Relaxed surfaces of MgNiO2 (R-3m)

Miller indices refer to the conventional cell with roughly a = 3.0 Å, c = 14.5 Å. A slab's termination, or an adsorbate's site, needn't be the most stable one. Unless it was free, the lattice is the bulk crystal's, which may come from another functional.

A (10-14) slab (10 Mg, 10 Ni and 20 O atoms), relaxed in r2SCAN+U:
40
Lattice="2.9764 0 0 0 11.813 0 0 0 22.7215" pbc="T T F"
O 0 0.063 7.166
Ni 1.488 1.545 7.204
O 0 3.026 7.151
Mg 1.488 4.493 7.194
O 0 5.97 7.166
Ni 1.488 7.451 7.204
O 0 8.933 7.151
Mg 1.488 10.399 7.194
Mg 0 0.09 9.257
O 1.488 1.559 9.27
Ni 0 3.048 9.259
O 1.488 4.532 9.264
Mg 0 5.996 9.257
O 1.488 7.466 9.27
Ni 0 8.955 9.259
O 1.488 10.439 9.264
O 0 0.13 11.35
Mg 1.488 1.593 11.361
O 0 3.055 11.371
Ni 1.488 4.546 11.361
O 0 6.036 11.35
Mg 1.488 7.499 11.361
O 0 8.962 11.371
Ni 1.488 10.452 11.361
Ni 0 0.137 13.462
O 1.488 1.626 13.452
Mg 0 3.096 13.465
O 1.488 4.559 13.458
Ni 0 6.044 13.462
O 1.488 7.533 13.452
Mg 0 9.002 13.465
O 1.488 10.466 13.458
Ni 1.488 1.64 15.518
Mg 1.488 4.599 15.527
Ni 1.488 7.547 15.518
Mg 1.488 10.505 15.527
O 0 0.159 15.57
O 0 3.122 15.556
O 0 6.065 15.57
O 0 9.028 15.556
